Relaxed structures from a DFT study of F on C's site at the Si core of the basal 30° Shockley partial in SiC (P63mc)

They can include metastable forms and reference structures, such as a clean host or a free molecule. Learned potentials proposed many of the starting structures, and made any amorphous part.

The defect in the dipole's cell (C447FSi448, charge +1), relaxed in r2SCAN:
896
Lattice="19.1785 -20.1684 -0.681 18.2296 20.1684 0.7312 0 0 12.3107" pbc="T T T"
F 20.58 -10.919 -0.291
Si 11.869 0.266 0.048
Si 17.145 0.315 0.033
Si 20.818 -2.191 0.136
C 15.396 -0.328 0.088
C 17.267 -17.966 0.187
Si 20.833 -17.353 0.19
C 20.881 -15.448 0.235
Si 19.075 -14.872 0.248
Si 20.88 -12.609 0.212
C 20.896 -5.345 0.241
Si 19.105 -4.718 0.23
C 19.052 -2.828 0.159
C 24.433 -2.792 0.191
Si 15.492 -2.215 0.193
Si 26.211 -2.131 0.202
C 15.552 -15.438 0.28
C 19.094 -12.985 0.264
C 24.494 -12.925 0.32
Si 15.587 -12.289 0.316
C 15.613 -10.404 0.316
Si 17.39 -9.764 0.29
C 17.372 -7.876 0.286
C 22.729 -7.795 0.348
Si 15.583 -7.257 0.296
Si 20.933 -7.227 0.306
C 15.566 -5.374 0.27
Si 13.783 -4.754 0.31
Si 24.478 -4.683 0.288
C 13.744 -2.862 0.275
Si 10.251 -2.318 0.337
C 13.811 -12.903 0.358
C 10.261 -10.39 0.423
C 26.278 -10.4 0.405
Si 12.04 -9.773 0.371
C 12.037 -7.892 0.352
Si 10.254 -7.285 0.414
Si 26.287 -7.204 0.407
C 10.252 -5.413 0.42
C 26.281 -5.294 0.368
Si 28.068 -9.765 0.463
Si 22.705 -9.659 0.491
C 28.065 -7.853 0.487
Si 8.48 -4.786 0.495
Si 29.896 -4.698 0.55
C 8.488 -2.907 0.535
C 31.672 -5.351 0.601
C 29.94 -2.801 0.607
Si 8.668 0.246 0.592
C 3.22 -2.848 0.666
Si 4.999 -2.226 0.65
Si 31.754 -2.193 0.692
C 5.074 -0.331 0.748
C 31.88 -0.298 0.836
Si 3.325 0.303 0.776
Si 35.419 0.311 0.836
Si 30.142 0.344 0.91
C 3.425 2.197 0.872
Si 7.051 2.784 0.939
C 8.847 2.115 0.991
C 30.202 2.243 1.023
Si 33.737 2.839 0.957
C 7.087 4.685 0.999
Si 5.304 5.334 0.965
Si 28.48 2.973 1.14
Si 10.698 5.298 1.127
Si 32.016 5.373 1.064
C 10.687 7.213 1.132
Si 7.111 7.863 1.05
C 28.492 4.829 1.16
Si 26.71 5.423 1.239
C 26.711 7.299 1.23
Si 12.472 7.854 1.212
Si 28.489 7.906 1.169
C 12.462 9.754 1.223
Si 24.927 10.4 1.226
C 24.93 12.281 1.221
C 24.998 2.256 1.315
C 12.496 4.685 1.263
C 23.183 4.756 1.322
Si 16.077 5.351 1.331
Si 21.404 5.375 1.344
C 16.051 7.247 1.288
C 21.384 7.266 1.311
Si 17.828 7.877 1.307
Si 23.154 7.898 1.284
C 17.817 9.765 1.295
C 23.151 9.777 1.265
Si 14.248 10.389 1.267
Si 19.597 10.398 1.294
C 14.252 12.29 1.286
C 19.603 12.292 1.3
Si 12.472 12.923 1.254
Si 17.827 12.913 1.31
Si 23.159 12.907 1.269
C 17.852 14.803 1.341
C 23.175 14.79 1.3
Si 16.081 15.435 1.341
Si 21.411 15.427 1.337
Si 25.074 0.358 1.439
C 14.34 2.191 1.425
C 19.706 2.219 1.43
Si 12.524 2.787 1.357
Si 17.918 2.84 1.429
Si 23.223 2.869 1.373
C 17.865 4.728 1.361
C 16.131 17.33 1.401
Si 17.922 17.957 1.417
C 23.343 -0.291 1.53
Si 19.807 0.326 1.537
C 18.002 19.853 1.493
C 18.06 -0.317 1.577
Si 14.452 0.301 1.602
C 19.929 -17.966 1.716
Si 18.16 -17.349 1.739
C 16.394 -2.841 1.732
C 21.73 -2.815 1.698
Si 18.15 -2.203 1.687
Si 23.503 -2.172 1.695
C 12.664 -0.351 1.695
C 18.208 -15.461 1.794
Si 16.445 -14.809 1.817
Si 21.793 -14.836 1.793
C 16.487 -12.908 1.842
C 21.799 -12.884 1.789
Si 18.271 -12.29 1.82
C 18.37 -10.393 1.785
C 14.701 -7.881 1.841
Si 18.25 -7.231 1.822
C 18.226 -5.351 1.781
C 23.588 -5.311 1.837
Si 16.441 -4.731 1.792
Si 21.786 -4.705 1.782
C 27.208 -2.717 1.822
Si 12.829 -2.233 1.807
Si 12.927 -12.274 1.907
Si 23.614 -12.278 1.851
C 12.938 -10.397 1.899
C 23.645 -10.386 1.935
Si 14.713 -9.77 1.856
Si 20.189 -9.664 1.899
Si 25.417 -9.748 1.947
C 20.041 -7.807 1.855
C 25.395 -7.838 1.941
Si 12.916 -7.265 1.879
Si 23.617 -7.195 1.894
C 12.898 -5.379 1.865
Si 11.115 -4.758 1.942
Si 27.194 -4.649 1.913
Si 9.366 -9.774 1.971
C 9.364 -7.898 1.958
Si 7.59 -7.277 2.02
Si 28.968 -7.221 2.044
C 7.6 -5.401 2.044
C 11.069 -2.832 1.95
C 28.976 -5.316 2.058
Si 5.839 -4.752 2.105
Si 7.666 -2.26 2.117
Si 29.053 -2.157 2.148
Si 32.581 -4.724 2.164
C 5.877 -2.858 2.163
C 32.631 -2.827 2.23
Si 2.348 -2.215 2.216
C 7.826 -0.367 2.196
Si 34.431 -2.206 2.267
C 2.419 -0.318 2.293
Si 0.666 0.308 2.314
Si 6.025 0.284 2.277
Si 27.637 0.554 2.348
C 34.52 -0.311 2.364
Si 32.761 0.326 2.401
C 6.124 2.175 2.445
Si 4.343 2.813 2.429
C 29.275 -0.292 2.455
C 32.844 2.217 2.492
C 4.391 4.716 2.487
Si 9.781 2.727 2.622
Si 31.091 2.861 2.563
C 9.789 4.647 2.63
C 31.126 4.751 2.609
Si 8.001 5.31 2.564
C 8.004 7.224 2.593
C 27.62 2.372 2.703
Si 29.37 5.42 2.691
C 29.381 7.297 2.699
Si 9.792 7.851 2.661
C 9.784 9.757 2.69
Si 25.852 2.922 2.824
C 25.828 4.794 2.797
Si 13.395 5.33 2.804
Si 24.054 5.4 2.845
C 13.373 7.232 2.766
C 24.044 7.284 2.821
Si 15.154 7.866 2.815
Si 20.493 7.885 2.848
Si 25.818 7.905 2.775
C 15.142 9.759 2.812
C 20.486 9.771 2.831
C 25.817 9.778 2.756
Si 11.57 10.393 2.753
Si 16.925 10.394 2.832
Si 22.262 10.402 2.809
C 11.569 12.301 2.779
C 16.931 12.29 2.845
C 22.268 12.29 2.811
Si 15.152 12.914 2.834
Si 20.495 12.913 2.84
C 11.606 2.137 2.898
C 22.356 2.234 2.932
C 15.19 4.715 2.871
C 20.527 4.739 2.895
Si 18.745 5.363 2.892
C 18.72 7.256 2.853
C 15.178 14.806 2.865
C 20.517 14.8 2.871
Si 18.749 15.432 2.889
C 18.795 17.326 2.946
C 26.056 -0.242 2.992
Si 22.447 0.342 3.05
C 17.038 2.208 2.978
Si 15.239 2.826 2.952
Si 20.577 2.852 2.954
C 15.404 -0.331 3.133
C 20.7 -0.306 3.096
Si 17.15 0.315 3.091
C 19.052 -2.826 3.241
Si 20.816 -2.19 3.218
C 17.266 -17.966 3.267
Si 20.836 -17.342 3.266
C 20.888 -15.441 3.317
Si 19.111 -14.816 3.329
Si 17.413 -9.768 3.347
C 15.568 -5.375 3.344
C 20.904 -5.331 3.334
Si 19.107 -4.716 3.311
C 13.745 -2.866 3.332
C 24.451 -2.775 3.271
Si 15.492 -2.218 3.259
Si 26.24 -2.11 3.287
Si 11.792 0.256 3.296
C 15.553 -15.434 3.355
C 13.815 -12.901 3.432
C 19.147 -12.914 3.354
C 24.491 -12.92 3.394
Si 15.593 -12.287 3.388
Si 20.92 -12.277 3.364
C 15.625 -10.402 3.376
C 20.969 -10.391 3.428
Si 12.04 -9.773 3.443
C 12.037 -7.892 3.428
C 17.374 -7.877 3.354
C 22.715 -7.851 3.417
Si 15.588 -7.259 3.37
Si 20.934 -7.208 3.391
C 26.286 -5.292 3.447
Si 13.785 -4.756 3.382
Si 24.486 -4.672 3.371
C 10.261 -10.388 3.5
C 26.301 -10.4 3.488
Si 22.745 -9.753 3.458
Si 28.08 -9.765 3.545
Si 10.254 -7.286 3.482
Si 26.294 -7.202 3.487
C 10.25 -5.416 3.49
C 28.071 -7.852 3.566
Si 8.477 -4.791 3.583
Si 29.895 -4.699 3.633
C 8.476 -2.917 3.646
Si 10.23 -2.316 3.597
C 31.672 -5.351 3.68
C 3.221 -2.846 3.737
C 29.936 -2.802 3.698
Si 5 -2.224 3.719
Si 31.748 -2.189 3.777
C 5.082 -0.328 3.792
Si 3.329 0.306 3.833
Si 8.594 0.262 3.842
C 31.86 -0.294 3.932
Si 35.42 0.312 3.915
C 3.427 2.2 3.947
Si 30.102 0.352 4.005
Si 7.036 2.802 4.025
Si 33.737 2.842 4.034
Si 5.301 5.344 4.047
C 8.811 2.139 4.087
C 30.205 2.241 4.106
C 7.079 4.697 4.078
Si 32.018 5.375 4.14
Si 7.113 7.864 4.128
C 10.218 -0.506 4.16
Si 28.474 2.93 4.227
C 28.487 4.805 4.241
Si 10.699 5.298 4.202
C 10.687 7.213 4.208
Si 28.488 7.908 4.246
C 12.501 4.689 4.334
Si 26.712 5.417 4.317
C 26.712 7.297 4.307
Si 12.472 7.853 4.29
C 12.463 9.754 4.302
C 23.151 9.777 4.342
Si 14.248 10.389 4.345
Si 24.927 10.401 4.302
C 24.931 12.282 4.298
Si 12.473 12.923 4.332
Si 23.159 12.908 4.345
C 24.998 2.266 4.389
Si 12.537 2.797 4.428
Si 23.224 2.87 4.448
C 17.863 4.727 4.439
C 23.182 4.757 4.399
Si 16.075 5.35 4.409
Si 21.404 5.376 4.421
C 16.05 7.246 4.366
C 21.384 7.267 4.388
Si 17.827 7.876 4.385
Si 23.154 7.898 4.361
C 17.817 9.765 4.373
Si 19.596 10.398 4.372
C 14.252 12.29 4.364
C 19.603 12.291 4.379
Si 17.827 12.913 4.388
C 17.853 14.802 4.419
C 23.175 14.791 4.373
Si 16.081 15.434 4.419
Si 21.411 15.428 4.412
Si 25.114 0.376 4.499
C 14.357 2.193 4.497
C 19.704 2.219 4.509
Si 17.915 2.838 4.508
C 16.132 17.33 4.478
Si 17.922 17.957 4.495
C 23.364 -0.281 4.591
Si 19.797 0.325 4.617
C 18.002 19.854 4.572
C 18.042 -0.316 4.658
Si 14.537 0.3 4.664
C 19.932 -17.963 4.791
Si 18.165 -17.337 4.811
C 16.385 -2.84 4.811
C 21.738 -2.808 4.777
Si 18.143 -2.202 4.766
Si 23.509 -2.162 4.77
C 12.848 -0.365 4.752
C 18.215 -15.443 4.861
Si 16.445 -14.808 4.893
Si 21.792 -14.814 4.869
C 16.475 -12.912 4.921
C 21.82 -12.914 4.889
Si 18.252 -12.29 4.899
Si 23.611 -12.291 4.938
C 18.273 -10.4 4.9
Si 14.719 -9.775 4.925
Si 20.046 -9.757 4.925
C 14.711 -7.893 4.916
C 20.036 -7.863 4.912
Si 18.251 -7.245 4.892
C 12.931 -5.418 4.942
C 18.225 -5.359 4.858
C 23.588 -5.325 4.907
Si 16.437 -4.733 4.869
Si 21.792 -4.698 4.863
C 27.199 -2.727 4.904
Si 12.875 -2.259 4.881
Si 12.927 -12.273 4.981
C 12.939 -10.396 4.971
C 23.628 -10.394 4.988
Si 9.366 -9.77 5.047
Si 25.408 -9.754 5.018
C 9.367 -7.89 5.036
C 25.394 -7.842 5.014
Si 12.932 -7.285 4.955
Si 23.608 -7.218 4.958
Si 11.155 -4.837 5.016
Si 27.193 -4.652 4.993
C 11.169 -3.008 5.019
Si 7.589 -7.278 5.099
Si 28.968 -7.223 5.123
C 7.592 -5.405 5.124
C 28.974 -5.32 5.138
Si 5.83 -4.758 5.183
Si 32.583 -4.725 5.241
C 5.844 -2.871 5.242
Si 7.603 -2.252 5.199
Si 29.024 -2.146 5.227
C 32.636 -2.83 5.305
Si 2.355 -2.213 5.293
Si 34.433 -2.206 5.344
C 7.615 -0.358 5.296
C 2.438 -0.316 5.369
C 34.525 -0.311 5.439
Si 0.674 0.31 5.39
Si 5.929 0.3 5.369
C 29.163 -0.261 5.516
Si 32.773 0.327 5.469
C 6.1 2.188 5.526
Si 4.334 2.828 5.51
C 32.847 2.219 5.568
Si 31.095 2.863 5.636
C 4.388 4.72 5.566
Si 8.003 5.311 5.642
Si 9.8 2.74 5.69
C 9.795 4.654 5.707
C 31.127 4.752 5.685
C 8.004 7.223 5.672
Si 9.793 7.851 5.74
C 27.591 2.375 5.776
Si 29.371 5.422 5.759
C 13.371 7.23 5.846
C 29.381 7.299 5.772
C 9.789 9.756 5.773
C 25.818 9.78 5.833
Si 11.571 10.393 5.834
C 10.245 -0.515 5.9
Si 25.837 2.932 5.899
C 25.822 4.801 5.876
Si 13.392 5.327 5.885
Si 24.051 5.403 5.922
C 18.721 7.256 5.93
C 24.043 7.286 5.898
Si 15.152 7.866 5.894
Si 20.494 7.886 5.925
Si 25.818 7.906 5.851
C 15.141 9.758 5.89
C 20.486 9.771 5.909
Si 16.924 10.393 5.91
Si 22.263 10.403 5.887
C 11.57 12.3 5.858
C 16.931 12.289 5.923
C 22.269 12.292 5.888
Si 15.152 12.913 5.912
Si 20.496 12.913 5.917
C 15.178 14.805 5.943
C 20.519 14.801 5.948
C 25.948 -0.281 6.049
C 11.637 2.155 5.958
C 22.36 2.234 6.009
Si 15.235 2.825 6.033
Si 20.578 2.851 6.032
C 15.188 4.714 5.952
C 20.528 4.738 5.972
Si 18.746 5.363 5.97
Si 18.751 15.433 5.967
C 18.798 17.328 6.023
Si 22.458 0.342 6.117
Si 27.591 0.557 6.14
C 17.035 2.209 6.06
C 15.396 -0.328 6.244
C 20.708 -0.306 6.17
Si 11.869 0.266 6.203
Si 17.145 0.315 6.189
C 17.268 -17.962 6.34
Si 20.834 -17.341 6.344
C 19.054 -2.829 6.316
C 24.434 -2.794 6.349
Si 15.492 -2.215 6.349
Si 20.819 -2.191 6.294
C 15.551 -15.437 6.431
C 20.885 -15.447 6.392
Si 19.111 -14.815 6.404
C 19.142 -12.916 6.431
Si 20.924 -12.293 6.429
Si 17.363 -9.77 6.433
C 17.364 -7.878 6.433
Si 15.582 -7.257 6.447
Si 20.925 -7.232 6.447
C 15.565 -5.374 6.425
C 20.9 -5.346 6.404
Si 19.107 -4.721 6.386
Si 24.478 -4.688 6.446
C 13.743 -2.861 6.431
Si 26.211 -2.132 6.359
C 13.806 -12.904 6.511
C 24.5 -12.927 6.478
Si 15.582 -12.29 6.466
C 15.593 -10.404 6.464
C 20.939 -10.4 6.451
Si 12.037 -9.773 6.519
Si 22.72 -9.757 6.505
C 12.036 -7.892 6.505
C 22.709 -7.856 6.49
C 26.283 -5.295 6.526
Si 13.782 -4.753 6.465
Si 10.251 -2.318 6.492
C 10.26 -10.39 6.575
C 26.289 -10.402 6.565
Si 28.073 -9.766 6.623
C 28.067 -7.854 6.644
Si 10.254 -7.285 6.569
Si 26.289 -7.206 6.563
C 10.252 -5.413 6.575
Si 8.48 -4.785 6.65
Si 29.896 -4.698 6.706
C 8.488 -2.907 6.69
Si 8.667 0.247 6.747
C 31.673 -5.351 6.758
C 3.22 -2.847 6.821
C 29.94 -2.801 6.763
Si 4.999 -2.225 6.805
Si 31.753 -2.193 6.847
C 5.074 -0.329 6.904
Si 3.325 0.307 6.931
C 31.879 -0.298 6.991
Si 35.419 0.314 6.989
C 3.424 2.2 7.027
Si 30.142 0.344 7.065
C 8.847 2.115 7.146
Si 7.051 2.785 7.095
Si 33.737 2.841 7.11
Si 5.305 5.336 7.122
C 30.202 2.243 7.177
C 7.089 4.685 7.155
Si 32.015 5.373 7.217
Si 7.112 7.862 7.208
Si 28.479 2.973 7.294
C 28.491 4.829 7.314
Si 10.697 5.298 7.283
C 10.685 7.213 7.289
Si 28.488 7.905 7.322
C 12.496 4.685 7.418
Si 26.71 5.423 7.394
C 16.051 7.247 7.443
C 26.71 7.299 7.384
Si 12.471 7.854 7.369
Si 23.154 7.898 7.44
C 12.461 9.754 7.382
C 23.151 9.777 7.421
Si 14.247 10.389 7.424
Si 19.597 10.398 7.449
Si 24.928 10.4 7.381
C 14.252 12.29 7.442
C 24.93 12.281 7.377
Si 12.473 12.922 7.411
Si 23.159 12.907 7.424
C 24.998 2.256 7.471
Si 12.524 2.787 7.512
Si 23.223 2.869 7.528
C 17.865 4.728 7.516
C 23.183 4.756 7.478
Si 16.076 5.351 7.486
Si 21.404 5.375 7.499
C 21.384 7.266 7.466
Si 17.827 7.877 7.463
C 17.817 9.765 7.451
C 19.603 12.292 7.456
Si 17.827 12.913 7.466
C 17.853 14.802 7.496
C 23.175 14.79 7.455
Si 16.081 15.435 7.496
Si 21.411 15.428 7.492
Si 25.074 0.357 7.594
C 14.34 2.191 7.58
C 19.706 2.219 7.586
Si 17.917 2.84 7.585
C 16.132 17.33 7.556
Si 17.922 17.958 7.571
C 18.001 19.854 7.647
C 18.06 -0.319 7.732
C 23.342 -0.293 7.685
Si 19.806 0.326 7.693
Si 18.151 -2.205 7.843
Si 14.452 0.3 7.757
C 19.928 -17.969 7.866
Si 18.163 -17.34 7.885
C 18.212 -15.447 7.936
Si 21.793 -14.829 7.937
Si 20.028 -9.764 7.946
C 18.227 -5.362 7.935
Si 16.441 -4.735 7.946
Si 21.785 -4.712 7.938
C 16.395 -2.844 7.887
C 21.731 -2.819 7.857
Si 23.503 -2.174 7.851
C 12.663 -0.351 7.85
Si 16.441 -14.812 7.968
C 16.467 -12.917 7.997
C 21.818 -12.927 7.963
Si 18.243 -12.295 7.967
Si 23.606 -12.294 8.014
C 12.923 -10.398 8.05
C 18.251 -10.403 7.97
Si 14.69 -9.77 8.002
C 14.696 -7.88 7.995
C 20.031 -7.87 7.983
Si 12.912 -7.264 8.033
Si 18.246 -7.246 7.966
Si 23.603 -7.223 8.031
C 12.896 -5.378 8.02
C 23.583 -5.33 7.986
C 27.208 -2.719 7.978
Si 12.829 -2.232 7.962
Si 12.919 -12.276 8.059
C 23.602 -10.395 8.058
Si 9.367 -9.774 8.125
Si 25.39 -9.757 8.092
C 9.365 -7.898 8.114
C 25.387 -7.846 8.091
Si 11.114 -4.757 8.097
Si 27.194 -4.651 8.069
C 11.069 -2.832 8.105
Si 7.591 -7.277 8.175
Si 28.966 -7.223 8.2
C 7.6 -5.401 8.199
C 28.976 -5.317 8.215
Si 5.84 -4.752 8.26
Si 32.581 -4.724 8.319
C 5.877 -2.858 8.318
Si 7.666 -2.261 8.272
Si 29.053 -2.158 8.303
C 32.631 -2.827 8.385
Si 2.348 -2.214 8.37
Si 34.431 -2.206 8.422
C 7.827 -0.368 8.351
C 2.419 -0.319 8.447
Si 6.026 0.283 8.432
C 34.52 -0.311 8.518
Si 0.665 0.308 8.467
Si 27.636 0.553 8.502
C 29.274 -0.292 8.61
Si 32.761 0.325 8.555
C 6.125 2.172 8.601
C 32.843 2.216 8.645
Si 4.345 2.812 8.584
C 4.394 4.71 8.643
Si 31.09 2.86 8.717
Si 8.001 5.31 8.72
Si 9.781 2.727 8.777
C 9.789 4.646 8.786
C 31.124 4.749 8.762
Si 29.368 5.419 8.845
C 8.001 7.224 8.753
Si 9.789 7.851 8.819
C 27.62 2.372 8.858
C 13.373 7.231 8.922
C 29.376 7.296 8.853
Si 25.819 7.905 8.93
C 9.777 9.756 8.854
C 25.818 9.778 8.911
Si 11.566 10.393 8.913
C 11.567 12.3 8.936
Si 25.852 2.921 8.98
C 15.19 4.715 9.026
C 25.828 4.793 8.952
Si 13.394 5.33 8.959
Si 18.745 5.363 9.048
Si 24.055 5.4 9
C 18.721 7.256 9.008
C 24.044 7.284 8.976
Si 15.153 7.866 8.971
Si 20.494 7.885 9.003
C 15.142 9.759 8.968
C 20.486 9.771 8.986
Si 16.925 10.394 8.988
Si 22.263 10.402 8.965
C 16.931 12.29 9
C 22.268 12.29 8.966
Si 15.152 12.913 8.99
Si 20.496 12.913 8.995
C 15.178 14.806 9.021
C 20.517 14.8 9.026
Si 18.749 15.432 9.044
C 26.056 -0.243 9.148
C 11.606 2.136 9.054
C 17.037 2.208 9.133
C 22.356 2.233 9.087
Si 15.239 2.826 9.108
Si 20.576 2.852 9.11
C 20.527 4.739 9.05
C 18.795 17.326 9.1
Si 17.15 0.314 9.246
Si 22.446 0.341 9.205
C 15.405 -0.333 9.288
C 20.699 -0.307 9.251
C 17.266 -17.967 9.415
Si 20.833 -17.355 9.414
C 19.051 -2.832 9.396
C 24.45 -2.78 9.422
Si 15.492 -2.22 9.414
Si 20.815 -2.192 9.372
Si 26.239 -2.112 9.441
C 20.882 -15.466 9.46
C 15.548 -15.44 9.506
Si 19.107 -14.831 9.477
C 19.133 -12.928 9.504
Si 15.571 -12.294 9.538
Si 20.915 -12.32 9.483
C 15.571 -10.409 9.534
C 20.919 -10.412 9.477
Si 17.324 -9.77 9.489
C 17.361 -7.88 9.51
Si 15.578 -7.256 9.525
Si 20.929 -7.241 9.517
C 15.565 -5.374 9.499
C 20.895 -5.356 9.486
Si 13.782 -4.755 9.537
Si 19.105 -4.725 9.463
Si 24.484 -4.679 9.519
C 13.744 -2.866 9.488
Si 11.792 0.255 9.451
C 13.801 -12.907 9.587
C 24.487 -12.918 9.562
Si 12.038 -9.774 9.601
Si 22.7 -9.754 9.585
C 12.037 -7.892 9.584
C 22.706 -7.858 9.57
Si 10.254 -7.287 9.638
Si 26.285 -7.209 9.638
C 10.25 -5.416 9.645
C 26.283 -5.297 9.601
C 10.26 -10.389 9.657
C 26.26 -10.401 9.65
Si 28.058 -9.766 9.704
C 28.063 -7.854 9.722
Si 8.478 -4.792 9.739
C 31.672 -5.351 9.835
Si 29.895 -4.699 9.788
C 8.476 -2.918 9.801
Si 10.23 -2.317 9.753
C 3.221 -2.847 9.892
C 29.936 -2.803 9.853
Si 5.001 -2.226 9.874
Si 31.748 -2.189 9.932
C 5.084 -0.331 9.947
Si 3.33 0.302 9.988
Si 8.594 0.261 9.997
C 31.86 -0.294 10.087
Si 35.42 0.311 10.066
C 3.428 2.193 10.101
Si 30.102 0.352 10.16
C 8.812 2.138 10.243
Si 7.037 2.799 10.18
Si 33.735 2.838 10.186
C 7.08 4.695 10.235
Si 5.3 5.34 10.2
C 10.219 -0.507 10.315
C 30.205 2.241 10.262
Si 32.012 5.371 10.294
Si 7.104 7.862 10.288
Si 28.474 2.929 10.382
C 28.487 4.804 10.397
Si 10.699 5.298 10.357
C 10.687 7.212 10.364
Si 12.472 7.853 10.446
Si 28.487 7.907 10.402
C 24.998 2.265 10.545
C 12.501 4.689 10.489
Si 26.712 5.417 10.472
C 16.051 7.246 10.521
C 21.385 7.267 10.544
C 26.711 7.296 10.463
Si 17.827 7.876 10.54
Si 23.155 7.898 10.517
C 12.462 9.753 10.458
C 17.817 9.765 10.528
C 23.151 9.777 10.498
Si 14.248 10.389 10.501
Si 19.597 10.398 10.527
Si 24.928 10.4 10.458
C 14.252 12.29 10.52
C 19.603 12.291 10.534
C 24.931 12.282 10.453
Si 12.472 12.923 10.488
Si 17.828 12.913 10.544
Si 23.16 12.908 10.5
C 23.176 14.791 10.528
Si 12.537 2.797 10.583
Si 23.224 2.87 10.603
C 17.863 4.727 10.594
C 23.182 4.757 10.555
Si 16.075 5.349 10.564
Si 21.405 5.376 10.576
C 17.853 14.802 10.574
Si 16.081 15.434 10.574
Si 21.411 15.428 10.568
C 16.132 17.33 10.633
Si 17.922 17.957 10.65
C 23.363 -0.284 10.745
Si 25.114 0.374 10.655
C 14.357 2.192 10.652
C 19.703 2.218 10.664
Si 17.915 2.838 10.663
C 18.002 19.853 10.727
Si 19.898 -9.755 10.837
C 18.042 -0.317 10.812
Si 14.537 0.299 10.819
Si 19.797 0.325 10.772
C 19.931 -17.97 10.946
C 21.735 -2.813 10.928
Si 18.143 -2.204 10.92
Si 23.508 -2.166 10.922
C 12.848 -0.366 10.907
Si 18.16 -17.352 10.961
C 18.203 -15.464 11.007
Si 21.802 -14.874 10.993
Si 16.433 -14.82 11.044
C 21.822 -12.984 11.009
Si 18.221 -12.321 11.033
C 18.207 -10.416 11.022
C 18.228 -5.368 11.014
Si 16.436 -4.736 11.025
Si 21.787 -4.705 11.011
C 16.386 -2.843 10.966
Si 12.874 -2.259 11.036
C 16.456 -12.923 11.07
Si 12.924 -12.275 11.14
Si 23.591 -12.293 11.103
C 12.934 -10.397 11.134
Si 14.709 -9.776 11.092
C 14.711 -7.893 11.076
C 20.037 -7.916 11.075
Si 12.931 -7.285 11.112
Si 18.234 -7.25 11.053
Si 23.608 -7.207 11.106
C 12.931 -5.418 11.098
C 23.585 -5.32 11.056
Si 27.191 -4.654 11.146
C 27.199 -2.728 11.058
C 23.516 -10.388 11.183
Si 9.367 -9.77 11.205
Si 25.356 -9.754 11.187
C 9.368 -7.89 11.193
C 25.382 -7.844 11.17
Si 11.155 -4.837 11.172
C 11.169 -3.008 11.175
Si 7.589 -7.278 11.255
Si 28.965 -7.223 11.277
C 7.592 -5.406 11.28
C 28.973 -5.32 11.293
Si 5.83 -4.758 11.338
Si 32.583 -4.725 11.396
C 5.845 -2.872 11.398
Si 7.604 -2.254 11.354
Si 2.355 -2.216 11.448
Si 29.024 -2.146 11.382
C 32.636 -2.83 11.461
Si 34.433 -2.206 11.499
C 7.617 -0.361 11.451
C 2.438 -0.319 11.524
Si 0.674 0.305 11.546
Si 5.931 0.295 11.523
C 34.526 -0.311 11.594
Si 32.773 0.327 11.625
C 29.162 -0.261 11.671
C 6.105 2.181 11.681
C 32.848 2.218 11.724
Si 4.34 2.813 11.663
C 4.396 4.7 11.719
Si 9.8 2.74 11.845
Si 31.095 2.862 11.792
C 31.127 4.751 11.841
Si 8.002 5.31 11.796
C 8.003 7.223 11.828
C 27.591 2.375 11.932
C 9.795 4.654 11.862
Si 29.371 5.421 11.915
C 29.38 7.298 11.929
Si 9.791 7.85 11.895
C 9.781 9.756 11.925
C 25.823 4.8 12.031
Si 13.392 5.327 12.04
C 13.372 7.229 12.001
Si 15.153 7.865 12.049
Si 25.819 7.906 12.008
C 15.142 9.758 12.045
C 25.819 9.78 11.989
Si 11.567 10.393 11.987
Si 22.263 10.403 12.042
C 11.567 12.3 12.012
C 22.27 12.292 12.043
C 10.245 -0.515 12.055
C 11.637 2.155 12.113
Si 25.837 2.932 12.054
C 15.188 4.714 12.107
C 20.528 4.738 12.127
Si 18.746 5.363 12.125
Si 24.051 5.403 12.078
C 18.721 7.256 12.086
C 24.043 7.286 12.054
Si 20.494 7.886 12.08
C 20.487 9.771 12.064
Si 16.925 10.393 12.065
C 16.931 12.29 12.078
Si 15.153 12.913 12.068
Si 20.496 12.913 12.073
C 15.179 14.805 12.098
C 20.519 14.8 12.103
Si 18.751 15.432 12.122
C 25.948 -0.281 12.204
C 17.035 2.208 12.215
C 22.36 2.234 12.164
Si 15.235 2.825 12.188
Si 20.578 2.851 12.187
C 18.798 17.327 12.178
C 20.708 -0.306 12.324
Si 22.458 0.341 12.272
Si 27.591 0.557 12.297
